Relaxed structures from a DFT study of Au on Si's site in Si (Fd-3m)

They can include metastable forms and reference structures, such as a clean host or a free molecule. Learned potentials proposed many of the starting structures, and made any amorphous part.

A periodic cell (AuSi215, net moment 1 μB), relaxed in HSE06:
216
Lattice="16.3327 0 0 0 0 16.3327 0 -16.3327 0" pbc="T T T"
Si 6.117 -15.661 0.685
Si 0.677 -15.649 0.677
Si 11.567 -15.63 0.668
Si 3.407 -12.933 0.685
Si 8.783 -12.94 0.74
Si 14.285 -12.928 0.683
Si 0.706 -10.203 0.701
Si 6.115 -10.205 0.69
Si 11.556 -10.213 0.691
Si 3.401 -7.479 0.682
Si 8.846 -7.485 0.682
Si 14.285 -7.512 0.661
Si 0.67 -4.767 0.674
Si 6.126 -4.76 0.682
Si 11.571 -4.769 0.673
Si 3.395 -2.046 0.68
Si 8.851 -2.04 0.68
Si 14.287 -2.028 0.668
Si 4.763 -14.295 2.047
Si 10.201 -14.291 2.049
Si 15.647 -14.293 2.041
Si 12.927 -11.568 2.047
Si 15.651 -8.85 2.04
Si 4.758 -8.841 2.046
Si 10.208 -8.84 2.049
Si 2.036 -6.12 2.039
Si 7.487 -6.122 2.043
Si 12.93 -6.135 2.029
Si 4.762 -3.402 2.042
Si 10.211 -3.406 2.038
Si 15.646 -3.397 2.03
Si 2.036 -0.682 2.038
Si 7.488 -0.684 2.043
Si 12.925 -0.671 2.033
Si 2.054 -11.574 2.054
Si 7.451 -11.562 2.077
Si 3.398 -15.656 3.401
Si 8.849 -15.659 3.409
Si 14.289 -15.656 3.402
Si 0.677 -12.931 3.402
Si 6.112 -12.935 3.421
Si 11.568 -12.932 3.406
Si 3.405 -10.205 3.409
Si 8.846 -10.206 3.408
Si 14.289 -10.206 3.404
Si 0.676 -7.481 3.399
Si 6.126 -7.484 3.404
Si 11.569 -7.479 3.406
Si 3.402 -4.764 3.402
Si 8.848 -4.761 3.404
Si 14.289 -4.763 3.391
Si 0.678 -2.046 3.398
Si 6.124 -2.042 3.404
Si 11.569 -2.042 3.398
Si 2.038 -14.294 4.761
Si 7.489 -14.294 4.768
Si 12.93 -14.294 4.764
Si 4.764 -11.567 4.764
Si 10.209 -11.568 4.766
Si 15.652 -11.568 4.762
Si 2.038 -8.842 4.761
Si 7.49 -8.842 4.767
Si 12.93 -8.842 4.764
Si 4.764 -6.124 4.764
Si 10.21 -6.117 4.769
Si 15.65 -6.117 4.759
Si 2.041 -3.402 4.762
Si 7.486 -3.402 4.766
Si 12.93 -3.404 4.764
Si 4.764 -0.68 4.764
Si 10.21 -0.687 4.767
Si 15.65 -0.687 4.761
Si 0.679 -15.659 6.12
Si 6.13 -15.656 6.127
Si 11.571 -15.656 6.126
Si 3.416 -12.935 6.107
Si 8.851 -12.931 6.127
Si 14.293 -12.932 6.122
Si 0.681 -10.206 6.12
Si 6.123 -10.205 6.119
Si 11.571 -10.206 6.124
Si 3.401 -7.484 6.124
Si 8.851 -7.481 6.129
Si 14.292 -7.479 6.122
Si 0.68 -4.761 6.124
Si 6.126 -4.764 6.126
Si 11.571 -4.763 6.136
Si 3.404 -2.042 6.124
Si 8.85 -2.046 6.13
Si 14.291 -2.042 6.13
Si 4.764 -14.295 7.481
Si 10.214 -14.293 7.488
Si 15.659 -14.291 7.48
Si 2.076 -11.562 7.451
Si 7.474 -11.574 7.474
Si 12.934 -11.568 7.481
Si 10.21 -8.85 7.488
Si 4.77 -8.841 7.482
Si 15.653 -8.839 7.479
Si 2.041 -6.122 7.485
Si 7.492 -6.12 7.489
Si 12.93 -6.135 7.498
Si 4.766 -3.402 7.486
Si 10.215 -3.397 7.498
Si 15.65 -3.406 7.49
Si 2.04 -0.683 7.485
Si 7.492 -0.682 7.49
Si 12.936 -0.671 7.496
Si 3.41 -15.661 8.843
Si 0.744 -12.94 8.788
Si 6.121 -12.933 8.843
Si 11.575 -12.927 8.846
Si 3.413 -10.205 8.838
Si 8.822 -10.203 8.827
Si 14.304 -10.213 8.837
Si 0.682 -7.485 8.846
Si 6.127 -7.479 8.846
Si 3.402 -4.76 8.846
Si 0.676 -2.04 8.849
Si 6.132 -2.046 8.848
Si 8.851 -15.649 8.851
Si 14.294 -15.629 8.861
Si 11.575 -7.511 8.866
Si 8.857 -4.767 8.855
Si 14.29 -4.768 8.855
Si 11.573 -2.028 8.86
Si 15.76 -11.551 10.115
Si 2.056 -14.295 10.2
Si 7.473 -14.299 10.206
Si 12.962 -14.226 10.239
Si 4.765 -11.568 10.204
Si 10.158 -11.594 10.174
Si 12.928 -8.907 10.239
Si 2.063 -8.833 10.199
Si 7.481 -8.846 10.208
Si 4.772 -6.113 10.207
Si 10.215 -6.138 10.217
Si 15.643 -6.141 10.215
Si 2.034 -3.406 10.209
Si 7.502 -3.397 10.213
Si 12.931 -3.4 10.214
Si 4.764 -0.692 10.207
Si 15.652 -0.671 10.211
Si 10.227 -0.649 10.225
Si 14.44 -12.836 11.49
Si 11.486 -10.264 11.547
Si 0.693 -15.65 11.565
Si 6.12 -15.662 11.569
Si 11.585 -15.597 11.589
Si 3.411 -12.934 11.565
Si 8.82 -12.936 11.57
Si 0.717 -10.204 11.551
Si 6.118 -10.205 11.569
Si 3.412 -7.473 11.567
Si 8.844 -7.494 11.573
Si 14.285 -7.517 11.578
Si 0.67 -4.768 11.57
Si 6.135 -4.757 11.57
Si 11.574 -4.769 11.573
Si 3.401 -2.05 11.568
Si 8.862 -2.028 11.573
Si 14.288 -2.03 11.572
Si 4.764 -14.297 12.93
Si 15.672 -14.261 12.91
Au 12.929 -11.662 12.931
Si 2.058 -11.568 12.927
Si 7.47 -11.568 12.934
Si 10.194 -8.878 12.939
Si 15.667 -8.878 12.921
Si 4.764 -8.839 12.93
Si 2.04 -6.124 12.927
Si 7.488 -6.124 12.933
Si 12.93 -6.14 12.93
Si 4.764 -3.406 12.93
Si 10.215 -3.4 12.932
Si 15.645 -3.4 12.929
Si 2.045 -0.684 12.928
Si 7.483 -0.684 12.933
Si 12.93 -0.658 12.93
Si 10.188 -14.261 12.952
Si 3.408 -15.662 14.292
Si 8.835 -15.65 14.296
Si 14.276 -15.597 14.272
Si 0.708 -12.936 14.291
Si 6.117 -12.934 14.295
Si 14.375 -10.266 14.312
Si 3.409 -10.205 14.292
Si 8.811 -10.205 14.31
Si 0.684 -7.494 14.288
Si 6.116 -7.473 14.294
Si 11.575 -7.517 14.283
Si 3.393 -4.757 14.291
Si 8.857 -4.768 14.291
Si 14.287 -4.769 14.288
Si 0.666 -2.028 14.288
Si 6.126 -2.05 14.293
Si 11.572 -2.03 14.289
Si 11.421 -12.837 14.372
Si 12.898 -14.228 15.624
Si 12.933 -8.909 15.621
Si 10.217 -6.141 15.646
Si 15.645 -6.138 15.644
Si 2.026 -3.397 15.648
Si 12.929 -3.4 15.647
Si 15.634 -0.649 15.636
Si 2.055 -14.299 15.655
Si 7.472 -14.295 15.661
Si 4.762 -11.568 15.657
Si 10.1 -11.552 15.746
Si 15.702 -11.595 15.687
Si 2.047 -8.847 15.653
Si 7.465 -8.833 15.661
Si 4.756 -6.113 15.654
Si 7.494 -3.407 15.652
Si 4.763 -0.692 15.654
Si 10.208 -0.671 15.65

A periodic cell (AuSi215, charge +1, net moment 2 μB), relaxed in HSE06:
216
Lattice="16.3327 0 0 0 0 16.3327 0 -16.3327 0" pbc="T T T"
Si 0.675 -15.658 0.678
Si 6.125 -15.652 0.68
Si 11.567 -15.647 0.679
Si 3.401 -12.934 0.686
Si 8.845 -12.927 0.68
Si 14.294 -12.931 0.683
Si 0.682 -10.203 0.686
Si 6.122 -10.207 0.683
Si 11.571 -10.211 0.68
Si 3.409 -7.479 0.68
Si 8.849 -7.491 0.679
Si 14.291 -7.486 0.68
Si 0.677 -4.763 0.659
Si 6.154 -4.773 0.651
Si 11.565 -4.765 0.678
Si 3.407 -2.041 0.659
Si 8.851 -2.04 0.678
Si 14.262 -2.032 0.65
Si 4.76 -14.302 2.046
Si 10.21 -14.285 2.041
Si 15.656 -14.296 2.045
Si 2.042 -11.569 2.044
Si 7.481 -11.571 2.043
Si 12.936 -11.566 2.043
Si 10.207 -8.853 2.041
Si 4.76 -8.842 2.045
Si 15.657 -8.836 2.046
Si 2.033 -6.102 2.04
Si 7.492 -6.123 2.04
Si 12.921 -6.132 2.037
Si 4.813 -3.376 1.992
Si 10.208 -3.402 2.039
Si 15.602 -3.428 1.991
Si 2.05 -0.701 2.038
Si 7.496 -0.672 2.037
Si 12.924 -0.681 2.039
Si 3.486 -4.752 3.321
Si 0.598 -2.052 3.318
Si 3.395 -15.668 3.41
Si 14.29 -15.658 3.396
Si 8.851 -15.646 3.402
Si 0.682 -12.932 3.404
Si 6.119 -12.934 3.404
Si 11.574 -12.928 3.401
Si 3.401 -10.206 3.404
Si 8.843 -10.21 3.401
Si 14.298 -10.204 3.404
Si 0.688 -7.47 3.41
Si 6.126 -7.479 3.397
Si 11.566 -7.491 3.402
Si 8.853 -4.766 3.401
Si 14.27 -4.763 3.399
Si 6.147 -2.041 3.398
Si 11.563 -2.039 3.401
Si 2.042 -14.296 4.763
Si 7.484 -14.293 4.761
Si 12.933 -14.293 4.766
Si 4.761 -11.569 4.763
Si 10.208 -11.569 4.763
Si 15.655 -11.569 4.763
Si 2.042 -8.842 4.764
Si 7.484 -8.845 4.766
Si 12.933 -8.845 4.761
Si 4.766 -6.103 4.772
Si 10.208 -6.129 4.764
Si 15.65 -6.103 4.756
Au 2.04 -3.402 4.764
Si 7.499 -3.402 4.764
Si 12.917 -3.403 4.763
Si 4.767 -0.702 4.755
Si 10.208 -0.676 4.763
Si 15.65 -0.702 4.771
Si 0.688 -15.668 6.117
Si 6.126 -15.658 6.13
Si 11.566 -15.647 6.125
Si 3.401 -12.932 6.123
Si 8.843 -12.928 6.126
Si 14.298 -12.934 6.123
Si 0.682 -10.206 6.123
Si 6.119 -10.204 6.123
Si 11.573 -10.21 6.126
Si 3.395 -7.47 6.117
Si 8.851 -7.491 6.125
Si 14.29 -7.48 6.13
Si 6.147 -4.764 6.129
Si 11.563 -4.766 6.126
Si 8.853 -2.039 6.126
Si 14.27 -2.042 6.128
Si 0.598 -4.753 6.208
Si 3.487 -2.053 6.206
Si 4.76 -14.296 7.482
Si 10.207 -14.285 7.486
Si 15.657 -14.302 7.481
Si 2.042 -11.569 7.483
Si 7.481 -11.566 7.484
Si 12.936 -11.572 7.484
Si 10.21 -8.853 7.486
Si 4.76 -8.836 7.481
Si 15.656 -8.842 7.482
Si 2.05 -6.104 7.489
Si 7.496 -6.133 7.49
Si 12.924 -6.124 7.488
Si 4.814 -3.429 7.535
Si 10.208 -3.403 7.488
Si 15.602 -3.377 7.536
Si 2.034 -0.703 7.487
Si 7.492 -0.681 7.487
Si 12.921 -0.673 7.49
Si 3.409 -15.659 8.847
Si 14.291 -15.652 8.846
Si 8.849 -15.647 8.848
Si 0.682 -12.934 8.84
Si 6.122 -12.931 8.844
Si 11.571 -12.927 8.847
Si 3.401 -10.204 8.841
Si 8.845 -10.211 8.847
Si 14.294 -10.207 8.844
Si 0.675 -7.48 8.848
Si 6.125 -7.486 8.847
Si 11.567 -7.491 8.848
Si 8.852 -4.765 8.849
Si 11.565 -2.04 8.849
Si 3.407 -4.764 8.868
Si 14.262 -4.773 8.876
Si 0.677 -2.042 8.868
Si 6.155 -2.032 8.876
Si 2.039 -14.293 10.205
Si 7.485 -14.289 10.206
Si 12.931 -14.289 10.207
Si 4.762 -11.566 10.202
Si 10.208 -11.569 10.208
Si 15.654 -11.572 10.202
Si 2.044 -8.845 10.206
Si 7.486 -8.849 10.207
Si 12.932 -8.849 10.206
Si 4.769 -6.132 10.218
Si 10.209 -6.128 10.209
Si 15.65 -6.124 10.214
Si 2.042 -3.403 10.221
Si 7.502 -3.409 10.223
Si 12.915 -3.396 10.223
Si 4.766 -0.682 10.214
Si 10.207 -0.677 10.209
Si 15.648 -0.673 10.217
Si 0.68 -15.647 11.572
Si 6.126 -15.647 11.571
Si 11.57 -15.65 11.568
Si 3.404 -12.928 11.564
Si 8.847 -12.93 11.569
Si 14.291 -12.927 11.567
Si 0.68 -10.21 11.565
Si 6.125 -10.211 11.567
Si 11.569 -10.208 11.569
Si 3.403 -7.491 11.573
Si 8.846 -7.488 11.568
Si 14.29 -7.491 11.571
Si 0.679 -4.766 11.575
Si 6.128 -4.765 11.573
Si 11.563 -4.767 11.575
Si 3.404 -2.039 11.575
Si 8.853 -2.038 11.575
Si 14.289 -2.04 11.573
Si 4.764 -14.285 12.928
Si 10.208 -14.29 12.93
Si 15.652 -14.285 12.931
Si 2.042 -11.569 12.93
Si 7.486 -11.569 12.93
Si 12.93 -11.569 12.93
Si 4.764 -8.853 12.931
Si 15.652 -8.853 12.928
Si 10.208 -8.847 12.93
Si 2.042 -6.129 12.93
Si 7.487 -6.128 12.931
Si 12.929 -6.128 12.929
Si 4.767 -3.403 12.93
Si 10.208 -3.402 12.93
Si 15.65 -3.403 12.93
Si 2.042 -0.676 12.93
Si 7.487 -0.677 12.929
Si 12.929 -0.677 12.931
Si 3.403 -15.646 14.287
Si 8.846 -15.649 14.291
Si 14.29 -15.647 14.289
Si 0.68 -12.928 14.295
Si 6.125 -12.927 14.293
Si 11.569 -12.929 14.291
Si 3.404 -10.21 14.295
Si 8.847 -10.208 14.291
Si 14.291 -10.211 14.293
Si 0.68 -7.491 14.287
Si 6.126 -7.491 14.289
Si 11.57 -7.488 14.292
Si 3.404 -4.766 14.285
Si 8.853 -4.767 14.285
Si 14.289 -4.765 14.287
Si 0.679 -2.039 14.285
Si 6.128 -2.04 14.287
Si 11.563 -2.038 14.285
Si 4.766 -6.123 15.646
Si 15.648 -6.132 15.642
Si 2.042 -3.402 15.639
Si 7.501 -3.396 15.637
Si 12.915 -3.409 15.636
Si 4.769 -0.673 15.642
Si 15.65 -0.681 15.646
Si 2.044 -14.292 15.654
Si 7.486 -14.289 15.652
Si 12.932 -14.288 15.653
Si 4.762 -11.571 15.657
Si 10.208 -11.569 15.652
Si 15.654 -11.566 15.657
Si 2.039 -8.844 15.655
Si 7.485 -8.849 15.653
Si 12.931 -8.849 15.653
Si 10.207 -6.128 15.651
Si 10.209 -0.677 15.651

A periodic cell (AuSi215, charge -1), relaxed in HSE06:
216
Lattice="16.3327 0 0 0 0 16.3327 0 -16.3327 0" pbc="T T T"
Si 0.68 -15.652 0.68
Si 6.126 -15.652 0.68
Si 11.569 -15.652 0.68
Si 3.403 -12.924 0.68
Si 8.847 -12.925 0.682
Si 14.292 -12.925 0.679
Si 0.682 -10.196 0.677
Si 6.124 -10.196 0.683
Si 11.569 -10.209 0.68
Si 3.403 -7.486 0.68
Si 8.846 -7.486 0.68
Si 14.292 -7.486 0.68
Si 0.682 -4.776 0.683
Si 6.124 -4.776 0.677
Si 11.569 -4.763 0.68
Si 3.403 -2.049 0.68
Si 8.847 -2.047 0.679
Si 14.292 -2.047 0.682
Si 4.764 -14.288 2.038
Si 10.222 -14.287 2.028
Si 15.65 -14.289 2.037
Si 2.042 -11.558 2.037
Si 7.484 -11.561 2.039
Si 12.933 -11.566 2.044
Si 10.208 -8.848 2.042
Si 15.654 -8.842 2.046
Si 7.484 -6.13 2.046
Si 12.931 -6.125 2.042
Si 4.764 -3.414 2.037
Si 10.205 -3.406 2.044
Si 15.654 -3.411 2.039
Si 2.041 -0.684 2.038
Si 7.488 -0.684 2.037
Si 12.917 -0.685 2.028
Si 4.762 -8.841 2.05
Si 2.043 -6.131 2.05
Si 3.403 -15.652 3.394
Si 8.879 -15.658 3.371
Si 14.259 -15.647 3.371
Si 0.682 -12.923 3.393
Si 6.13 -12.929 3.396
Si 11.568 -12.925 3.403
Si 3.407 -10.212 3.409
Si 8.844 -10.204 3.406
Si 14.295 -10.207 3.406
Si 0.686 -7.493 3.417
Si 6.12 -7.479 3.417
Si 11.569 -7.486 3.403
Si 3.398 -4.76 3.409
Si 8.843 -4.766 3.407
Si 14.295 -4.769 3.406
Si 0.676 -2.043 3.397
Si 6.123 -2.049 3.393
Si 11.571 -2.047 3.403
Si 2.034 -14.292 4.748
Si 7.541 -14.285 4.708
Si 4.772 -0.68 4.748
Si 15.597 -0.687 4.708
Si 12.926 -14.289 4.761
Si 4.757 -11.59 4.772
Si 10.21 -11.561 4.765
Si 15.655 -11.572 4.767
Si 2.045 -8.861 4.78
Si 7.477 -8.851 4.772
Si 12.935 -8.842 4.766
Si 4.76 -6.111 4.78
Si 10.203 -6.13 4.766
Si 15.661 -6.121 4.772
Si 2.049 -3.382 4.772
Si 7.483 -3.4 4.767
Si 12.928 -3.411 4.765
Si 10.212 -0.684 4.761
Si 6.216 -15.666 6.033
Si 0.59 -15.639 6.033
Si 11.569 -15.652 6.124
Si 3.435 -13 6.138
Si 8.853 -12.929 6.12
Si 14.282 -12.923 6.126
Si 0.702 -10.246 6.146
Si 6.12 -10.225 6.13
Si 11.566 -10.196 6.126
Si 3.403 -7.486 6.135
Si 8.833 -7.479 6.13
Si 14.306 -7.493 6.13
Si 11.572 -4.776 6.126
Si 0.686 -4.747 6.13
Si 6.104 -4.727 6.146
Si 3.371 -1.972 6.138
Si 8.856 -2.049 6.126
Si 14.285 -2.043 6.12
Si 4.851 -14.42 7.399
Si 1.955 -0.552 7.399
Si 10.212 -14.288 7.485
Si 15.637 -14.292 7.478
Si 2.059 -11.639 7.503
Si 7.478 -11.59 7.493
Si 12.926 -11.558 7.485
Si 4.758 -8.862 7.492
Si 15.669 -8.861 7.489
Si 10.199 -8.841 7.487
Si 2.048 -6.111 7.492
Si 7.469 -6.111 7.489
Si 12.939 -6.131 7.487
Si 10.212 -3.414 7.486
Si 15.66 -3.382 7.493
Si 4.746 -3.333 7.503
Si 7.501 -0.68 7.478
Si 12.926 -0.684 7.485
Au 3.403 -15.652 8.847
Si 8.855 -15.652 8.847
Si 14.283 -15.652 8.847
Si 6.111 -13 8.815
Si 11.569 -12.924 8.847
Si 3.403 -10.242 8.847
Si 8.84 -10.213 8.842
Si 0.691 -7.486 8.847
Si 6.115 -7.486 8.847
Si 11.569 -7.486 8.847
Si 14.298 -4.76 8.842
Si 3.403 -4.731 8.847
Si 0.694 -1.972 8.815
Si 11.569 -2.049 8.847
Si 0.694 -13 8.879
Si 14.298 -10.213 8.851
Si 8.84 -4.76 8.851
Si 6.111 -1.972 8.879
Si 7.501 -14.292 10.216
Si 12.926 -14.288 10.208
Si 4.746 -11.639 10.191
Si 10.212 -11.558 10.208
Si 15.66 -11.59 10.201
Si 2.048 -8.862 10.202
Si 7.469 -8.861 10.204
Si 12.939 -8.841 10.206
Si 4.758 -6.111 10.202
Si 10.199 -6.131 10.206
Si 15.669 -6.111 10.204
Si 7.478 -3.382 10.201
Si 12.926 -3.414 10.208
Si 2.059 -3.333 10.191
Si 10.212 -0.684 10.208
Si 15.637 -0.68 10.216
Si 1.955 -14.42 10.295
Si 4.85 -0.552 10.295
Si 6.104 -10.246 11.548
Si 0.702 -4.727 11.548
Si 11.569 -15.652 11.57
Si 3.371 -13 11.556
Si 8.856 -12.923 11.567
Si 14.285 -12.929 11.574
Si 0.686 -10.225 11.564
Si 11.572 -10.196 11.568
Si 3.403 -7.486 11.559
Si 8.833 -7.493 11.564
Si 14.306 -7.479 11.564
Si 11.566 -4.776 11.568
Si 6.12 -4.747 11.564
Si 3.435 -1.972 11.556
Si 8.853 -2.043 11.574
Si 14.282 -2.049 11.567
Si 0.59 -15.666 11.66
Si 6.216 -15.639 11.66
Si 4.772 -14.292 12.945
Si 10.212 -14.289 12.932
Si 2.049 -11.59 12.922
Si 7.483 -11.572 12.927
Si 12.928 -11.561 12.928
Si 4.76 -8.861 12.913
Si 15.661 -8.851 12.921
Si 10.203 -8.842 12.928
Si 2.045 -6.111 12.913
Si 7.477 -6.121 12.921
Si 12.935 -6.13 12.928
Si 4.757 -3.382 12.922
Si 10.21 -3.411 12.928
Si 15.655 -3.4 12.927
Si 2.034 -0.68 12.945
Si 12.926 -0.684 12.932
Si 15.597 -14.285 12.985
Si 7.541 -0.687 12.985
Si 3.403 -15.652 14.299
Si 14.26 -15.658 14.323
Si 8.879 -15.647 14.323
Si 0.676 -12.929 14.297
Si 6.123 -12.923 14.3
Si 11.571 -12.925 14.291
Si 3.398 -10.212 14.284
Si 8.843 -10.207 14.287
Si 14.295 -10.204 14.287
Si 0.686 -7.479 14.277
Si 6.12 -7.493 14.277
Si 11.569 -7.486 14.29
Si 3.407 -4.76 14.284
Si 8.844 -4.769 14.287
Si 14.295 -4.766 14.287
Si 0.682 -2.049 14.3
Si 6.13 -2.044 14.297
Si 11.568 -2.047 14.291
Si 10.205 -11.566 15.649
Si 2.043 -8.841 15.643
Si 7.484 -8.842 15.647
Si 4.762 -6.131 15.643
Si 15.654 -6.13 15.647
Si 12.933 -3.406 15.649
Si 2.041 -14.288 15.656
Si 7.488 -14.289 15.656
Si 12.917 -14.287 15.666
Si 4.764 -11.558 15.656
Si 15.654 -11.561 15.654
Si 12.931 -8.848 15.652
Si 10.208 -6.125 15.652
Si 2.042 -3.414 15.656
Si 7.484 -3.411 15.654
Si 4.764 -0.684 15.656
Si 10.222 -0.685 15.666
Si 15.65 -0.684 15.656

A periodic cell (AuSi215, charge +1, net moment 2 μB), relaxed in HSE06:
216
Lattice="16.3327 0 0 0 0 16.3327 0 -16.3327 0" pbc="T T T"
Si 0.681 -15.653 0.68
Si 6.123 -15.658 0.681
Si 11.563 -15.646 0.681
Si 3.407 -12.932 0.683
Si 8.817 -12.94 0.71
Si 14.295 -12.93 0.702
Si 0.71 -10.199 0.71
Si 6.12 -10.207 0.683
Si 11.565 -10.208 0.702
Si 3.405 -7.481 0.682
Si 8.847 -7.486 0.68
Si 14.297 -7.492 0.682
Si 0.678 -4.765 0.678
Si 6.126 -4.761 0.68
Si 11.57 -4.768 0.674
Si 3.401 -2.045 0.68
Si 8.849 -2.041 0.678
Si 14.29 -2.038 0.674
Si 4.765 -14.295 2.042
Si 10.206 -14.29 2.048
Si 4.763 -8.844 2.043
Si 15.654 -8.848 2.048
Si 2.04 -6.123 2.04
Si 7.486 -6.123 2.041
Si 12.928 -6.127 2.039
Si 4.764 -3.403 2.041
Si 10.21 -3.406 2.036
Si 15.65 -3.4 2.036
Si 2.041 -0.683 2.041
Si 7.487 -0.683 2.04
Si 12.933 -0.679 2.039
Si 15.657 -14.299 2.051
Si 2.057 -11.576 2.057
Si 7.47 -11.563 2.057
Si 12.93 -11.569 2.054
Si 10.203 -8.839 2.052
Si 3.402 -15.655 3.402
Si 8.846 -15.658 3.404
Si 14.292 -15.658 3.406
Si 0.683 -12.932 3.407
Si 6.119 -12.934 3.408
Si 11.568 -12.932 3.409
Si 3.409 -10.205 3.409
Si 8.844 -10.207 3.407
Si 14.292 -10.206 3.409
Si 0.682 -7.481 3.405
Si 6.125 -7.484 3.402
Si 11.569 -7.48 3.407
Si 3.403 -4.764 3.403
Si 8.847 -4.761 3.401
Si 14.292 -4.762 3.398
Si 0.681 -2.045 3.401
Si 6.125 -2.042 3.403
Si 11.568 -2.044 3.398
Si 2.043 -14.295 4.765
Si 7.485 -14.295 4.762
Si 12.93 -14.296 4.764
Si 4.764 -11.569 4.763
Si 10.205 -11.569 4.764
Si 15.655 -11.569 4.764
Si 2.043 -8.844 4.763
Si 7.485 -8.844 4.765
Si 12.93 -8.843 4.764
Si 4.764 -6.125 4.764
Si 10.208 -6.119 4.765
Si 15.652 -6.119 4.762
Si 2.042 -3.403 4.764
Si 7.486 -3.403 4.764
Si 12.93 -3.403 4.763
Si 4.764 -0.681 4.763
Si 10.208 -0.687 4.762
Si 15.652 -0.687 4.765
Si 0.682 -15.658 6.122
Si 6.125 -15.655 6.125
Si 11.569 -15.658 6.121
Si 3.409 -12.934 6.118
Si 8.844 -12.932 6.12
Si 14.293 -12.933 6.118
Si 0.683 -10.207 6.12
Si 6.119 -10.205 6.119
Si 11.568 -10.206 6.119
Si 3.402 -7.484 6.125
Si 8.846 -7.481 6.123
Si 14.291 -7.481 6.121
Si 0.681 -4.761 6.126
Si 6.125 -4.764 6.124
Si 11.568 -4.762 6.129
Si 3.403 -2.042 6.124
Si 8.847 -2.045 6.126
Si 14.292 -2.044 6.129
Si 4.763 -14.295 7.484
Si 10.203 -14.299 7.476
Si 15.654 -14.291 7.479
Si 2.057 -11.563 7.47
Si 7.47 -11.576 7.47
Si 12.93 -11.57 7.473
Si 4.765 -8.844 7.485
Si 10.206 -8.849 7.48
Si 15.657 -8.84 7.476
Si 2.041 -6.123 7.486
Si 7.487 -6.123 7.487
Si 12.932 -6.127 7.488
Si 4.764 -3.403 7.486
Si 10.21 -3.401 7.491
Si 15.65 -3.406 7.491
Si 2.04 -0.684 7.487
Si 7.486 -0.683 7.486
Si 12.928 -0.68 7.488
Si 3.405 -15.658 8.846
Si 8.847 -15.653 8.847
Si 14.297 -15.647 8.845
Si 0.71 -12.94 8.817
Si 6.12 -12.932 8.844
Si 11.565 -12.931 8.825
Si 3.407 -10.207 8.844
Si 8.817 -10.199 8.817
Si 14.295 -10.209 8.825
Si 0.68 -7.486 8.847
Si 6.123 -7.481 8.846
Si 11.563 -7.493 8.846
Si 3.401 -4.761 8.847
Si 8.849 -4.765 8.849
Si 0.678 -2.041 8.849
Si 6.127 -2.045 8.847
Si 14.29 -4.769 8.853
Si 11.57 -2.038 8.853
Si 2.048 -14.291 10.206
Si 7.476 -14.299 10.203
Si 12.922 -14.27 10.205
Si 4.764 -11.569 10.205
Si 10.158 -11.596 10.157
Si 15.703 -11.544 10.157
Si 12.938 -8.87 10.206
Si 2.051 -8.84 10.203
Si 7.48 -8.849 10.206
Si 4.765 -6.119 10.208
Si 10.212 -6.13 10.212
Si 15.647 -6.136 10.212
Si 2.036 -3.406 10.21
Si 7.491 -3.401 10.21
Si 12.93 -3.403 10.21
Si 4.762 -0.687 10.208
Si 10.213 -0.67 10.212
Si 15.649 -0.676 10.211
Si 14.375 -12.92 11.485
Si 11.484 -10.22 11.486
Si 6.121 -15.658 11.568
Si 0.682 -15.647 11.563
Si 11.577 -15.637 11.576
Si 3.409 -12.933 11.567
Si 8.825 -12.931 11.565
Si 0.702 -10.209 11.565
Si 6.119 -10.206 11.567
Si 3.406 -7.481 11.569
Si 8.846 -7.493 11.563
Si 14.284 -7.502 11.577
Si 0.674 -4.769 11.57
Si 6.129 -4.762 11.568
Si 11.571 -4.766 11.57
Si 3.398 -2.044 11.568
Si 8.853 -2.038 11.57
Si 14.289 -2.04 11.57
Si 4.764 -14.296 12.93
Si 10.206 -14.269 12.921
Si 15.655 -14.27 12.938
Si 2.054 -11.57 12.93
Si 7.473 -11.569 12.93
Au 12.932 -11.569 12.929
Si 10.205 -8.869 12.939
Si 15.654 -8.87 12.922
Si 4.764 -8.843 12.93
Si 2.039 -6.127 12.928
Si 7.488 -6.127 12.932
Si 12.93 -6.13 12.93
Si 4.764 -3.403 12.93
Si 10.211 -3.403 12.93
Si 15.65 -3.403 12.93
Si 2.039 -0.679 12.932
Si 7.488 -0.679 12.927
Si 12.93 -0.676 12.93
Si 3.406 -15.658 14.291
Si 8.846 -15.646 14.297
Si 14.284 -15.636 14.283
Si 0.702 -12.931 14.295
Si 6.119 -12.933 14.292
Si 3.409 -10.206 14.292
Si 8.825 -10.208 14.295
Si 0.681 -7.493 14.297
Si 6.121 -7.48 14.291
Si 11.577 -7.502 14.284
Si 3.398 -4.762 14.292
Si 8.853 -4.768 14.289
Si 14.289 -4.766 14.289
Si 0.674 -2.038 14.289
Si 6.129 -2.044 14.292
Si 11.571 -2.04 14.289
Si 11.486 -12.917 14.373
Si 14.374 -10.22 14.375
Si 10.212 -6.136 15.648
Si 15.648 -6.13 15.648
Si 12.93 -3.403 15.65
Si 10.212 -0.676 15.648
Si 15.647 -0.67 15.647
Si 2.051 -14.299 15.657
Si 7.48 -14.29 15.654
Si 12.938 -14.269 15.653
Si 4.764 -11.569 15.655
Si 15.702 -11.595 15.702
Si 10.158 -11.543 15.702
Si 12.922 -8.868 15.655
Si 2.048 -8.848 15.654
Si 7.475 -8.839 15.657
Si 4.762 -6.119 15.652
Si 2.036 -3.4 15.65
Si 7.491 -3.406 15.65
Si 4.765 -0.687 15.652
